Relaxed structures from a DFT study of the reaction HfCl4 → HfCl3* + Cl* (dissociative adsorption) on bare Cu2O(111)

They can include metastable forms and reference structures, such as a clean host or a free molecule. Learned potentials proposed many of the starting structures, and made any amorphous part.

A slab (64 Cu and 32 O atoms), relaxed in r2SCAN+rVV10 with the first 48 atoms held:
96
Lattice="11.9648 0 0 -5.9824 10.3618 0 0 0 25" pbc="T T F"
O 3.5 1.739 6
O 9.482 1.739 6
O 0.509 6.92 6
O 6.491 6.92 6
Cu -1.04 2.603 6.627
Cu 4.942 2.603 6.627
Cu -4.031 7.784 6.627
Cu 1.951 7.784 6.627
Cu 3.378 0.077 6.687
Cu 9.361 0.077 6.687
Cu 2.124 2.662 6.716
Cu 8.107 2.662 6.716
Cu 0.387 5.258 6.687
Cu 6.369 5.258 6.687
Cu -0.867 7.843 6.716
Cu 5.116 7.843 6.716
O 0.505 3.472 7.111
O 6.487 3.472 7.111
O -2.486 8.653 7.111
O 3.496 8.653 7.111
Cu -2.011 4.684 7.224
Cu 3.971 4.684 7.224
Cu -5.002 9.865 7.224
Cu 0.98 9.865 7.224
O -0.15 0.395 8.472
O 5.833 0.395 8.472
O -3.141 5.576 8.472
O 2.841 5.576 8.472
Cu 0.05 3.676 8.914
Cu 6.032 3.676 8.914
Cu -2.941 8.857 8.914
Cu 3.041 8.857 8.914
Cu 1.334 1.229 9.211
Cu 4.325 1.218 9.158
Cu 7.316 1.229 9.211
Cu 10.307 1.218 9.158
Cu -1.658 6.41 9.211
Cu 1.334 6.399 9.158
Cu 4.325 6.41 9.211
Cu 7.316 6.399 9.158
Cu 2.772 3.872 9.252
Cu 8.754 3.872 9.252
Cu -0.219 9.053 9.252
Cu 5.763 9.053 9.252
O 2.842 2.11 9.836
O 8.824 2.11 9.836
O -0.149 7.291 9.836
O 5.833 7.291 9.836
O -0.261 3.755 10.737
O 5.722 3.76 10.737
O -3.23 8.938 10.74
O 2.752 8.934 10.739
Cu 1.254 4.695 11.279
Cu 7.238 4.702 11.276
Cu -4.725 9.893 11.291
Cu 1.259 9.89 11.292
Cu -0.239 2.027 11.424
Cu 5.736 2.032 11.424
Cu -1.74 4.641 11.398
Cu 4.239 4.643 11.396
Cu -3.2 7.21 11.428
Cu 2.774 7.206 11.428
Cu -1.728 9.811 11.386
Cu 4.252 9.806 11.387
Cu 2.723 1.813 11.662
Cu 8.702 1.818 11.662
Cu -0.159 6.999 11.667
Cu 5.833 6.998 11.666
O 5.731 0.308 12.097
O 11.709 0.305 12.1
O 2.756 5.484 12.102
O 8.744 5.487 12.101
Cu 0.059 9.268 13.349
Cu 2.435 4.082 13.353
Cu 8.406 4.103 13.365
Cu 6.059 9.274 13.36
O 2.625 1.303 13.462
O 8.601 1.319 13.462
O -0.104 6.481 13.465
O 5.876 6.49 13.467
Cu 1.103 2.207 13.944
Cu 7.079 2.223 13.946
Cu 4.115 2.302 13.889
Cu 10.099 2.307 13.886
Cu -0.122 4.68 13.872
Cu 5.854 4.691 13.877
Cu 1.414 7.401 13.938
Cu 7.399 7.397 13.948
Cu -1.598 7.474 13.888
Cu 4.382 7.486 13.881
Cu -3.333 9.864 13.872
Cu 2.646 9.879 13.865
O 2.886 8.23 14.549
O -0.365 3.034 14.562
O 5.608 3.044 14.565
O -3.091 8.217 14.562

A slab (4 Cl, 64 Cu, 1 Hf and 32 O atoms), relaxed in r2SCAN+rVV10 with the first 48 atoms held:
101
Lattice="11.9648 0 0 -5.9824 10.3618 0 0 0 25" pbc="T T F"
O 3.5 1.739 6
O 9.482 1.739 6
O 0.509 6.92 6
O 6.491 6.92 6
Cu -1.04 2.603 6.627
Cu 4.942 2.603 6.627
Cu -4.031 7.784 6.627
Cu 1.951 7.784 6.627
Cu 3.378 0.077 6.687
Cu 9.361 0.077 6.687
Cu 2.124 2.662 6.716
Cu 8.107 2.662 6.716
Cu 0.387 5.258 6.687
Cu 6.369 5.258 6.687
Cu -0.867 7.843 6.716
Cu 5.116 7.843 6.716
O 0.505 3.472 7.111
O 6.487 3.472 7.111
O -2.486 8.653 7.111
O 3.496 8.653 7.111
Cu -2.011 4.684 7.224
Cu 3.971 4.684 7.224
Cu -5.002 9.865 7.224
Cu 0.98 9.865 7.224
O -0.15 0.395 8.472
O 5.833 0.395 8.472
O -3.141 5.576 8.472
O 2.841 5.576 8.472
Cu 0.05 3.676 8.914
Cu 6.032 3.676 8.914
Cu -2.941 8.857 8.914
Cu 3.041 8.857 8.914
Cu 1.334 1.229 9.211
Cu 4.325 1.218 9.158
Cu 7.316 1.229 9.211
Cu 10.307 1.218 9.158
Cu -1.658 6.41 9.211
Cu 1.334 6.399 9.158
Cu 4.325 6.41 9.211
Cu 7.316 6.399 9.158
Cu 2.772 3.872 9.252
Cu 8.754 3.872 9.252
Cu -0.219 9.053 9.252
Cu 5.763 9.053 9.252
O 2.842 2.11 9.836
O 8.824 2.11 9.836
O -0.149 7.291 9.836
O 5.833 7.291 9.836
O -0.261 3.63 10.736
O 5.713 3.948 10.71
O -3.292 9.071 10.728
O 2.812 9.07 10.745
Cu 4.145 4.728 11.298
Cu 7.297 4.724 11.284
Cu -1.775 9.972 11.322
Cu 1.306 9.979 11.342
Cu 5.749 2.23 11.363
Cu -1.69 4.584 11.421
Cu 1.192 4.564 11.413
Cu -3.234 7.338 11.386
Cu 2.763 7.333 11.395
Cu 4.311 9.84 11.54
Cu -4.774 9.85 11.54
Cu -0.231 1.977 11.589
Cu 2.935 2.171 11.677
Cu 8.603 2.161 11.665
Cu -0.198 7.083 11.657
Cu 5.789 7.301 11.718
O 5.743 0.492 11.893
O -3.168 5.567 11.956
O 2.652 5.566 11.974
O 11.731 0.305 12.388
Cu 5.722 5.175 13.039
O 3.116 2.247 13.522
O 8.353 2.234 13.503
O -0.219 6.942 13.497
Cu -4.525 8.132 13.603
Cu 4.091 8.125 13.595
Cu -0.215 10.011 13.582
Cu 1.393 2.89 13.75
O 5.768 7.112 13.657
Cu 3.132 0.414 13.764
Cu 8.366 0.402 13.766
Cu 10.069 2.889 13.751
Cu -0.246 5.128 13.78
Cu 2.85 5.69 13.807
Cu 8.674 5.674 13.798
Cu -1.651 8.054 13.802
Cu 1.217 8.054 13.813
Cu 4.428 3.366 14.145
Cu 7.05 3.363 14.128
Cu 5.761 10.014 14.135
O -3.069 9.057 14.226
O 2.641 9.052 14.236
O -0.252 3.399 14.272
O 5.748 4.414 14.985
Hf 5.765 6.303 15.664
Cl 3.233 6.075 15.876
Cl 8.295 6.058 15.867
Cl 5.768 8.959 16.028
Cl 5.769 6.156 18.004

A slab (4 Cl, 64 Cu, 1 Hf and 32 O atoms), relaxed in r2SCAN+rVV10 with the first 48 atoms held:
101
Lattice="11.9648 0 0 -5.9824 10.3618 0 0 0 25" pbc="T T F"
O 3.5 1.739 6
O 9.482 1.739 6
O 0.509 6.92 6
O 6.491 6.92 6
Cu -1.04 2.603 6.627
Cu 4.942 2.603 6.627
Cu -4.031 7.784 6.627
Cu 1.951 7.784 6.627
Cu 3.378 0.077 6.687
Cu 9.361 0.077 6.687
Cu 2.124 2.662 6.716
Cu 8.107 2.662 6.716
Cu 0.387 5.258 6.687
Cu 6.369 5.258 6.687
Cu -0.867 7.843 6.716
Cu 5.116 7.843 6.716
O 0.505 3.472 7.111
O 6.487 3.472 7.111
O -2.486 8.653 7.111
O 3.496 8.653 7.111
Cu -2.011 4.684 7.224
Cu 3.971 4.684 7.224
Cu -5.002 9.865 7.224
Cu 0.98 9.865 7.224
O -0.15 0.395 8.472
O 5.833 0.395 8.472
O -3.141 5.576 8.472
O 2.841 5.576 8.472
Cu 0.05 3.676 8.914
Cu 6.032 3.676 8.914
Cu -2.941 8.857 8.914
Cu 3.041 8.857 8.914
Cu 1.334 1.229 9.211
Cu 4.325 1.218 9.158
Cu 7.316 1.229 9.211
Cu 10.307 1.218 9.158
Cu -1.658 6.41 9.211
Cu 1.334 6.399 9.158
Cu 4.325 6.41 9.211
Cu 7.316 6.399 9.158
Cu 2.772 3.872 9.252
Cu 8.754 3.872 9.252
Cu -0.219 9.053 9.252
Cu 5.763 9.053 9.252
O 2.842 2.11 9.836
O 8.824 2.11 9.836
O -0.149 7.291 9.836
O 5.833 7.291 9.836
O 5.796 3.974 10.74
O 2.666 8.928 10.731
O -0.206 3.769 10.751
O -3.196 9.006 10.754
Cu -4.754 9.846 11.32
Cu 1.239 9.949 11.336
Cu -0.273 2.031 11.401
Cu 4.167 9.763 11.436
Cu -1.719 9.949 11.367
Cu 5.809 2.267 11.459
Cu -1.682 4.644 11.458
Cu 1.285 4.603 11.488
Cu 4.292 4.753 11.489
Cu 7.313 4.766 11.451
Cu 2.715 7.227 11.467
Cu -3.141 7.301 11.488
Cu 5.86 7.46 11.646
Cu 8.762 1.938 11.658
Cu 2.941 2.082 11.667
Cu -0.211 7.068 11.66
O 11.653 0.289 12.023
O 5.74 0.516 12.004
O 2.755 5.512 12.185
O -3.14 5.567 12.157
O 8.671 1.779 13.488
O 3.126 2.064 13.506
Cu 5.895 5.71 13.512
O -0.28 6.814 13.491
O 5.91 7.576 13.47
Cu -0.042 9.789 13.537
Cu 0.727 0.376 13.608
Cu 7.289 2.964 13.728
Cu 4.596 3.143 13.734
Cu 10.291 2.619 13.81
Cu -0.238 5.013 13.848
Cu 4.183 8.131 13.82
Cu 1.437 2.71 13.878
Cu -4.459 8.38 13.949
Cu 2.512 10.336 13.854
Cu 3.118 0.285 13.998
Cu 8.898 5.231 13.985
Cu 3.17 5.513 13.998
Cu 1.209 7.78 13.972
Cu -1.635 7.966 13.965
O -0.144 3.322 14.453
O 6.016 4.092 14.517
O 2.633 8.682 14.561
O -2.923 8.987 14.68
Cl 8.599 4.958 16.105
Cl 3.537 5.196 16.106
Hf 6.075 5.045 16.276
Cl 6.18 7.334 16.766
Cl 5.992 3.62 18.093

A slab (4 Cl, 64 Cu, 1 Hf and 32 O atoms), relaxed in r2SCAN+rVV10 with the first 48 atoms held:
101
Lattice="11.9648 0 0 -5.9824 10.3618 0 0 0 25" pbc="T T F"
O 3.5 1.739 6
O 9.482 1.739 6
O 0.509 6.92 6
O 6.491 6.92 6
Cu -1.04 2.603 6.627
Cu 4.942 2.603 6.627
Cu -4.031 7.784 6.627
Cu 1.951 7.784 6.627
Cu 3.378 0.077 6.687
Cu 9.361 0.077 6.687
Cu 2.124 2.662 6.716
Cu 8.107 2.662 6.716
Cu 0.387 5.258 6.687
Cu 6.369 5.258 6.687
Cu -0.867 7.843 6.716
Cu 5.116 7.843 6.716
O 0.505 3.472 7.111
O 6.487 3.472 7.111
O -2.486 8.653 7.111
O 3.496 8.653 7.111
Cu -2.011 4.684 7.224
Cu 3.971 4.684 7.224
Cu -5.002 9.865 7.224
Cu 0.98 9.865 7.224
O -0.15 0.395 8.472
O 5.833 0.395 8.472
O -3.141 5.576 8.472
O 2.841 5.576 8.472
Cu 0.05 3.676 8.914
Cu 6.032 3.676 8.914
Cu -2.941 8.857 8.914
Cu 3.041 8.857 8.914
Cu 1.334 1.229 9.211
Cu 4.325 1.218 9.158
Cu 7.316 1.229 9.211
Cu 10.307 1.218 9.158
Cu -1.658 6.41 9.211
Cu 1.334 6.399 9.158
Cu 4.325 6.41 9.211
Cu 7.316 6.399 9.158
Cu 2.772 3.872 9.252
Cu 8.754 3.872 9.252
Cu -0.219 9.053 9.252
Cu 5.763 9.053 9.252
O 2.842 2.11 9.836
O 8.824 2.11 9.836
O -0.149 7.291 9.836
O 5.833 7.291 9.836
O -0.238 3.912 10.731
O -3.259 8.867 10.746
O 2.758 9.097 10.731
O 5.709 3.717 10.752
Cu 1.261 4.808 11.347
Cu -4.705 9.871 11.328
Cu 5.703 2 11.446
Cu -0.212 2.197 11.43
Cu 4.25 4.686 11.357
Cu 2.788 7.385 11.428
Cu 4.269 9.972 11.366
Cu 7.205 4.533 11.487
Cu -1.74 4.678 11.508
Cu -3.261 7.157 11.488
Cu -1.78 9.726 11.474
Cu 1.237 9.856 11.468
Cu 2.726 1.836 11.651
Cu 8.899 2.061 11.654
Cu 5.694 7.054 11.656
Cu -0.201 7.256 11.668
O -0.183 0.452 12
O 2.797 5.636 11.996
O 5.675 0.286 12.14
O 8.669 5.428 12.192
O 2.602 1.526 13.474
O 8.913 2.039 13.48
Cu 7.178 2.743 13.494
Cu 2.746 4.526 13.513
O 5.524 6.683 13.467
O -0.188 7.245 13.504
Cu 5.843 9.624 13.472
Cu 8.898 0.223 13.826
Cu -1.507 2.991 13.807
Cu 5.391 4.879 13.83
Cu -0.029 5.435 13.83
Cu -1.879 7.895 13.83
Cu 1.367 8.185 13.81
Cu 1.271 2.703 13.926
Cu 4.19 7.88 13.874
Cu -3.539 10.093 13.894
Cu 5.941 0.159 13.979
Cu 4.09 2.481 13.976
Cu 8.369 5.159 14.003
Cu 7.049 7.598 13.973
O -0.035 3.769 14.508
O 2.869 8.915 14.487
O 5.681 3.203 14.631
O -3.44 8.425 14.562
Cl 5.691 0.408 16.108
Cl 7.893 4.946 16.091
Hf 6.712 2.702 16.293
Cl 8.792 1.716 16.746
Cl 5.529 3.316 18.176

A slab (4 Cl, 64 Cu, 1 Hf and 32 O atoms), relaxed in r2SCAN+rVV10 with the first 48 atoms held:
101
Lattice="11.9648 0 0 -5.9824 10.3618 0 0 0 25" pbc="T T F"
O 3.5 1.739 6
O 9.482 1.739 6
O 0.509 6.92 6
O 6.491 6.92 6
Cu -1.04 2.603 6.627
Cu 4.942 2.603 6.627
Cu -4.031 7.784 6.627
Cu 1.951 7.784 6.627
Cu 3.378 0.077 6.687
Cu 9.361 0.077 6.687
Cu 2.124 2.662 6.716
Cu 8.107 2.662 6.716
Cu 0.387 5.258 6.687
Cu 6.369 5.258 6.687
Cu -0.867 7.843 6.716
Cu 5.116 7.843 6.716
O 0.505 3.472 7.111
O 6.487 3.472 7.111
O -2.486 8.653 7.111
O 3.496 8.653 7.111
Cu -2.011 4.684 7.224
Cu 3.971 4.684 7.224
Cu -5.002 9.865 7.224
Cu 0.98 9.865 7.224
O -0.15 0.395 8.472
O 5.833 0.395 8.472
O -3.141 5.576 8.472
O 2.842 5.576 8.472
Cu 0.05 3.676 8.914
Cu 6.032 3.676 8.914
Cu -2.941 8.857 8.914
Cu 3.041 8.857 8.914
Cu 1.334 1.229 9.211
Cu 4.325 1.218 9.158
Cu 7.316 1.229 9.211
Cu 10.308 1.218 9.158
Cu -1.658 6.41 9.211
Cu 1.334 6.399 9.158
Cu 4.325 6.41 9.211
Cu 7.316 6.399 9.158
Cu 2.772 3.872 9.252
Cu 8.754 3.872 9.252
Cu -0.219 9.053 9.252
Cu 5.763 9.053 9.252
O 2.842 2.11 9.836
O 8.824 2.11 9.836
O -0.149 7.291 9.836
O 5.833 7.291 9.836
O -0.329 3.833 10.729
O 5.714 3.827 10.746
O -3.276 9.142 10.722
O 2.824 8.903 10.762
Cu 7.226 4.767 11.297
Cu -1.682 9.886 11.322
Cu 5.805 2.084 11.37
Cu 1.17 4.676 11.434
Cu -1.773 4.791 11.396
Cu -3.275 7.436 11.449
Cu -0.331 2.136 11.49
Cu 4.217 4.642 11.474
Cu 2.768 7.193 11.463
Cu 1.35 9.773 11.458
Cu 4.262 9.817 11.495
Cu -4.765 9.962 11.459
Cu 5.888 7.142 11.647
Cu 8.668 1.974 11.66
Cu 2.615 2.212 11.658
Cu -0.339 7.362 11.656
O 5.847 0.338 11.994
O -3.269 5.687 12.019
O 2.697 5.477 12.146
O 11.675 0.41 12.186
Cu 4.827 0.702 13.541
O 8.502 1.804 13.494
O 2.37 2.388 13.485
O 5.907 7.017 13.471
O -0.496 7.499 13.483
Cu 4.292 7.953 13.504
Cu 8.249 4.722 13.588
Cu 1.215 8.107 13.75
Cu 2.716 10.356 13.741
Cu 0.783 3.241 13.838
Cu -0.584 5.675 13.802
Cu -4.709 8.232 13.823
Cu -1.964 8.564 13.846
Cu 9.909 2.94 13.878
Cu 5.813 5.233 13.949
Cu 11.463 0.056 13.998
Cu 2.462 0.617 13.967
Cu 6.971 2.706 13.993
Cu 4.042 2.992 13.967
Cu 2.417 5.583 13.979
O -0.729 3.999 14.449
O 2.832 8.652 14.52
O -3.451 9.296 14.558
O 5.572 3.599 14.678
Cl 2.332 5.967 16.099
Cl 5.024 10.258 16.106
Hf 3.643 8.126 16.273
Cl 5.588 6.911 16.761
Cl 2.448 8.889 18.098

A slab (64 Cu and 32 O atoms), relaxed in r2SCAN+rVV10 with the first 48 atoms held:
96
Lattice="11.9648 0 0 -5.9824 10.3618 0 0 0 25" pbc="T T F"
O 3.5 1.739 6
O 9.482 1.739 6
O 0.509 6.92 6
O 6.491 6.92 6
Cu -1.04 2.603 6.627
Cu 4.942 2.603 6.627
Cu -4.031 7.784 6.627
Cu 1.951 7.784 6.627
Cu 3.378 0.077 6.687
Cu 9.361 0.077 6.687
Cu 2.124 2.662 6.716
Cu 8.107 2.662 6.716
Cu 0.387 5.258 6.687
Cu 6.369 5.258 6.687
Cu -0.867 7.843 6.716
Cu 5.116 7.843 6.716
O 0.505 3.472 7.111
O 6.487 3.472 7.111
O -2.486 8.653 7.111
O 3.496 8.653 7.111
Cu -2.011 4.684 7.224
Cu 3.971 4.684 7.224
Cu -5.002 9.865 7.224
Cu 0.98 9.865 7.224
O -0.15 0.395 8.472
O 5.833 0.395 8.472
O -3.141 5.576 8.472
O 2.841 5.576 8.472
Cu 0.05 3.676 8.914
Cu 6.032 3.676 8.914
Cu -2.941 8.857 8.914
Cu 3.041 8.857 8.914
Cu 1.334 1.229 9.211
Cu 4.325 1.218 9.158
Cu 7.316 1.229 9.211
Cu 10.307 1.218 9.158
Cu -1.658 6.41 9.211
Cu 1.334 6.399 9.158
Cu 4.325 6.41 9.211
Cu 7.316 6.399 9.158
Cu 2.772 3.872 9.252
Cu 8.754 3.872 9.252
Cu -0.219 9.053 9.252
Cu 5.763 9.053 9.252
O 2.842 2.11 9.836
O 8.824 2.11 9.836
O -0.149 7.291 9.836
O 5.833 7.291 9.836
O -0.288 3.714 10.738
O 5.822 3.945 10.74
O 2.704 8.895 10.738
O -3.152 9.125 10.74
Cu 4.219 4.682 11.314
Cu -1.714 4.758 11.303
Cu -4.754 9.862 11.314
Cu 1.278 9.94 11.303
Cu -0.308 1.982 11.401
Cu 1.213 4.538 11.443
Cu 7.317 4.835 11.388
Cu 2.684 7.163 11.401
Cu 4.204 9.719 11.444
Cu -1.656 10.016 11.387
Cu 5.866 2.239 11.455
Cu -3.107 7.419 11.456
Cu 8.79 1.86 11.665
Cu 3.009 2.195 11.67
Cu -0.182 7.041 11.665
Cu 5.999 7.377 11.671
O 11.658 0.259 12.08
O 5.824 0.508 12.071
O 2.684 5.44 12.081
O -3.151 5.688 12.073
O 8.75 1.562 13.503
O 3.214 2.331 13.514
Cu 9.184 4.532 13.528
O -0.225 6.741 13.503
O 6.202 7.513 13.514
Cu 0.208 9.709 13.523
Cu 0.851 0.462 13.568
Cu 3.841 5.642 13.568
Cu 3.229 0.53 13.938
Cu 10.315 2.449 13.935
Cu 1.467 2.794 13.882
Cu 7.476 2.843 13.879
Cu 4.741 3.303 13.883
Cu -0.301 4.932 13.872
Cu 6.219 5.712 13.939
Cu 1.34 7.627 13.935
Cu -1.499 8.022 13.877
Cu 4.454 7.976 13.881
Cu -4.234 8.484 13.882
Cu 2.687 10.115 13.87
O -0.152 3.252 14.525
O 6.273 4.014 14.53
O 2.835 8.435 14.524
O -2.701 9.194 14.528

A slab (4 Cl, 64 Cu, 1 Hf and 32 O atoms), relaxed in r2SCAN+rVV10 with the first 48 atoms held:
101
Lattice="11.9648 0 0 -5.9824 10.3618 0 0 0 25" pbc="T T F"
O 3.5 1.739 6
O 9.482 1.739 6
O 0.509 6.92 6
O 6.491 6.92 6
Cu -1.04 2.603 6.627
Cu 4.942 2.603 6.627
Cu -4.031 7.784 6.627
Cu 1.951 7.784 6.627
Cu 3.378 0.077 6.687
Cu 9.361 0.077 6.687
Cu 2.124 2.662 6.716
Cu 8.107 2.662 6.716
Cu 0.387 5.258 6.687
Cu 6.369 5.258 6.687
Cu -0.867 7.843 6.716
Cu 5.116 7.843 6.716
O 0.505 3.472 7.111
O 6.487 3.472 7.111
O -2.486 8.653 7.111
O 3.496 8.653 7.111
Cu -2.011 4.684 7.224
Cu 3.971 4.684 7.224
Cu -5.002 9.865 7.224
Cu 0.98 9.865 7.224
O -0.15 0.395 8.472
O 5.833 0.395 8.472
O -3.141 5.576 8.472
O 2.841 5.576 8.472
Cu 0.05 3.676 8.914
Cu 6.032 3.676 8.914
Cu -2.941 8.857 8.914
Cu 3.041 8.857 8.914
Cu 1.334 1.229 9.211
Cu 4.325 1.218 9.158
Cu 7.316 1.229 9.211
Cu 10.307 1.218 9.158
Cu -1.658 6.41 9.211
Cu 1.334 6.399 9.158
Cu 4.325 6.41 9.211
Cu 7.316 6.399 9.158
Cu 2.772 3.872 9.252
Cu 8.754 3.872 9.252
Cu -0.219 9.053 9.252
Cu 5.763 9.053 9.252
O 2.842 2.11 9.836
O 8.824 2.11 9.836
O -0.149 7.291 9.836
O 5.833 7.291 9.836
O 5.799 3.718 10.747
O -0.25 4.001 10.704
O 2.73 8.935 10.744
O -3.333 9.038 10.73
Cu 4.191 9.924 11.329
Cu -0.253 2.274 11.388
Cu 4.338 4.596 11.447
Cu 1.308 4.729 11.406
Cu -1.727 4.846 11.441
Cu 2.786 7.212 11.428
Cu -3.25 7.349 11.449
Cu -1.804 9.81 11.407
Cu -4.794 9.968 11.391
Cu 5.751 2.004 11.466
Cu 7.229 4.662 11.47
Cu 1.215 9.706 11.483
Cu 2.699 1.971 11.656
Cu 8.751 2.054 11.664
Cu 0.226 7.047 11.72
Cu 5.768 7.131 11.661
O 11.652 0.519 11.946
O 5.692 0.249 12.087
O 2.862 5.481 12.082
O 8.684 5.634 12.107
Cu -1.51 8.059 13.044
O 2.53 1.821 13.48
O 8.804 2.002 13.506
O 5.72 7.001 13.497
Cu 1.143 3.02 13.614
Cu -1.712 3.109 13.6
Cu 5.588 9.918 13.562
Cu 8.85 0.184 13.709
Cu 4.144 2.666 13.798
Cu 7.169 2.777 13.798
Cu 5.702 5.191 13.82
Cu 4.182 7.95 13.836
Cu 5.387 0.222 13.912
O -0.262 4.096 13.923
Cu 2.511 5.618 13.895
Cu -0.301 5.896 13.933
Cu 1.045 8.029 13.935
Cu 2.325 0.076 14.033
Cu -3.202 5.669 13.95
Cu 7.051 8.033 14.195
O 2.665 8.836 14.167
O 5.631 3.489 14.366
O -0.657 7.579 14.733
O -3.578 8.917 15.078
Cl 2.076 5.85 15.914
Cl 5.171 0.073 16.04
Hf -2.032 8.212 16.005
Cl -3.029 5.857 16.07
Cl -2.012 8.2 18.344

A slab (4 Cl, 64 Cu, 1 Hf and 32 O atoms), relaxed in r2SCAN+rVV10 with the first 48 atoms held:
101
Lattice="11.9648 0 0 -5.9824 10.3618 0 0 0 25" pbc="T T F"
O 3.5 1.739 6
O 9.482 1.739 6
O 0.509 6.92 6
O 6.491 6.92 6
Cu -1.04 2.603 6.627
Cu 4.942 2.603 6.627
Cu -4.031 7.784 6.627
Cu 1.951 7.784 6.627
Cu 3.378 0.077 6.687
Cu 9.361 0.077 6.687
Cu 2.124 2.662 6.716
Cu 8.107 2.662 6.716
Cu 0.387 5.258 6.687
Cu 6.369 5.258 6.687
Cu -0.867 7.843 6.716
Cu 5.116 7.843 6.716
O 0.505 3.472 7.111
O 6.487 3.472 7.111
O -2.486 8.653 7.111
O 3.496 8.653 7.111
Cu -2.011 4.684 7.224
Cu 3.971 4.684 7.224
Cu -5.002 9.865 7.224
Cu 0.98 9.865 7.224
O -0.15 0.395 8.472
O 5.833 0.395 8.472
O -3.141 5.576 8.472
O 2.841 5.576 8.472
Cu 0.05 3.676 8.914
Cu 6.032 3.676 8.914
Cu -2.941 8.857 8.914
Cu 3.041 8.857 8.914
Cu 1.334 1.229 9.211
Cu 4.325 1.218 9.158
Cu 7.316 1.229 9.211
Cu 10.307 1.218 9.158
Cu -1.658 6.41 9.211
Cu 1.334 6.399 9.158
Cu 4.325 6.41 9.211
Cu 7.316 6.399 9.158
Cu 2.772 3.872 9.252
Cu 8.754 3.872 9.252
Cu -0.219 9.053 9.252
Cu 5.763 9.053 9.252
O 2.842 2.11 9.836
O 8.824 2.11 9.836
O -0.149 7.291 9.836
O 5.833 7.291 9.836
O 5.741 3.779 10.748
O -3.305 8.87 10.729
O 2.697 9.21 10.691
O -0.149 3.875 10.756
Cu -0.2 2.159 11.417
Cu 1.33 4.804 11.386
Cu 4.297 4.768 11.359
Cu 2.762 7.49 11.389
Cu -1.851 9.77 11.433
Cu 1.157 9.952 11.421
Cu 4.222 10.01 11.388
Cu 5.721 2.068 11.462
Cu 7.279 4.494 11.512
Cu -1.673 4.62 11.455
Cu -3.236 7.158 11.465
Cu -4.706 9.84 11.471
Cu 8.26 1.895 11.68
Cu 2.716 1.979 11.658
Cu -0.1 7.223 11.664
Cu 5.803 7.228 11.666
O 2.822 5.736 11.947
O 5.575 0.335 12.096
O -0.206 0.435 12.057
O 8.779 5.411 12.124
Cu 10.061 2.744 13.027
O 2.597 1.895 13.494
O 0.015 7.148 13.496
O 5.687 7.189 13.505
Cu 2.784 4.836 13.604
Cu 1.425 8.322 13.625
Cu 4.268 8.341 13.571
Cu 5.56 5.379 13.748
Cu 2.715 0.084 13.789
Cu 4.143 2.829 13.848
Cu 7.293 2.903 13.774
Cu -1.618 7.959 13.789
Cu 7.328 7.965 13.791
Cu 5.963 0.441 13.903
Cu 11.541 0.656 13.877
O 2.854 9.385 13.887
Cu 8.694 0.822 13.99
Cu -2.995 5.651 13.957
Cu 0.148 5.414 14.073
Cu 1.267 2.96 14.164
O 5.675 3.664 14.219
O -3.128 8.75 14.345
O 8.998 2.589 14.665
O -0.045 3.879 15.062
Cl 6.521 0.601 15.901
Cl 11.357 0.853 15.999
Hf -1.629 3.223 15.97
Cl -2.796 5.452 16.08
Cl -1.679 3.097 18.307
